Relaxed surfaces of Ca4HfTi3Si4O20 (P-1)

Miller indices refer to the conventional cell with roughly a = 5.4 Å, b = 5.5 Å, c = 14.3 Å, alpha = 104.3°, beta = 103.6°, gamma = 105.8°. A slab's termination, or an adsorbate's site, needn't be the most stable one. Unless it was free, the lattice is the bulk crystal's, which may come from another functional.

A (110) slab (16 Ca, 4 Hf, 80 O, 16 Si and 12 Ti atoms), relaxed in r2SCAN:
128
Lattice="8.7474 0 0 -0.1999 14.2667 0 0 0 26.3788" pbc="T T F"
O 0.554 0.099 7.497
O 8.127 3.3 7.717
O 7.897 10.029 7.717
O 0.593 6.614 7.812
O 6.148 12.283 8.026
O 2.407 8.749 8.112
O 5.027 0.711 8.199
O 2.506 1.929 8.186
O 6.333 5.428 8.23
Ca 7.46 1.064 8.291
O 3.87 4.176 8.28
O 4.906 7.655 8.315
O 3.589 11.093 8.326
Ca 7.355 7.736 8.449
Ca 1.397 4.291 8.466
Si 1.595 0.584 8.572
Ca 1.211 10.748 8.554
Si 6.993 11.008 8.618
Si 7.169 4.094 8.717
Si 1.589 7.455 8.725
Hf 4.372 12.986 8.656
Ti 4.236 2.334 8.77
Ti 4.569 5.841 8.823
Ti 4.119 9.335 8.805
O 2.446 13.693 9.113
O 6.093 2.987 9.313
O 2.693 6.399 9.345
O 5.89 10.002 9.364
O 8.07 11.66 9.682
O 0.658 1.188 9.818
O 0.632 8.228 9.848
O 8.184 4.666 9.882
O 3.825 2.105 10.582
O 4.961 5.625 10.622
O 3.65 9.079 10.577
O 4.78 12.965 10.569
O 6.96 0.446 10.986
O 1.896 3.982 11.014
O 6.918 7.425 10.96
O 1.799 10.994 10.987
Ti 0.031 0.967 11.562
Hf -0.115 11.636 11.629
Ca 2.769 13.76 11.648
Ca 5.92 2.74 11.72
Si 2.796 2.807 11.694
Ti 0.043 4.499 11.656
Ca 2.91 6.258 11.749
Si 6.024 6.286 11.715
Ti -0.007 8.031 11.656
Ca 5.773 9.479 11.738
O 7.996 9.722 11.749
Si 2.692 9.839 11.704
O 0.555 13.529 11.678
Si 5.85 13.548 11.688
O 8.184 2.731 11.769
O 0.646 6.269 11.751
O 1.904 1.588 12.297
O 6.918 5.066 12.311
O 6.746 12.32 12.262
O 1.783 8.663 12.377
O 3.784 10.467 12.718
O 3.83 3.458 12.76
O 5.031 7.042 12.762
O 4.871 14.251 12.778
O 8.166 0.688 13.617
O 0.619 4.271 13.619
O 8.126 7.745 13.601
O 0.465 11.529 13.661
O 2.466 13.333 14.002
O 6.279 2.664 14.068
O 2.545 6.141 14.082
O 6.25 9.676 14.117
Ca 1.539 1.471 14.63
O 3.803 1.46 14.628
O 5.012 4.998 14.61
O 5 12.274 14.629
Ca 7.223 12.517 14.64
Si 7.173 1.443 14.663
Ti 4.406 3.231 14.723
Si 1.653 4.922 14.685
Ca 7.277 4.989 14.659
Ca 1.48 8.236 14.731
Si 7.147 8.448 14.691
O 3.694 8.467 14.701
Hf 4.364 10.36 14.75
Si 1.558 12.157 14.675
Ti 4.256 13.965 14.723
Ti 4.417 6.762 14.817
O 6.278 0.305 15.419
O 2.553 3.747 15.365
O 6.237 7.284 15.393
O 2.45 11.002 15.392
O 8.236 2.105 15.757
O 0.624 5.624 15.796
O 8.216 9.031 15.81
O 0.599 12.917 15.802
O 5.013 3.063 16.496
O 3.617 13.768 16.531
O 3.791 6.541 16.56
O 4.927 10.336 16.697
O 1.756 1.33 17.033
O 7.106 11.994 17.015
O 7.104 4.743 17.066
O 1.803 8.303 17.265
Ti 8.627 1.888 17.556
Ti 0.213 5.395 17.609
Ti 0.13 12.661 17.574
Si 2.86 0.274 17.654
Si 6.028 3.636 17.662
Hf -0.123 9.01 17.723
Si 2.854 7.145 17.807
Si 6.003 10.988 17.761
Ca 3.038 11.248 17.824
Ca 3.052 3.438 17.912
Ca 5.641 14.26 17.929
O 8.291 0.074 18.064
O 6.863 2.301 18.149
O 0.579 3.553 18.098
Ca 5.737 6.666 18.088
O 0.66 10.903 18.053
O 1.943 5.8 18.193
O 8.17 7.018 18.18
O 1.842 13.247 18.267
O 6.849 9.713 18.353
O 3.856 1.116 18.567
O 5.07 4.429 18.662
O 5.099 11.967 18.662
O 3.895 7.63 18.882
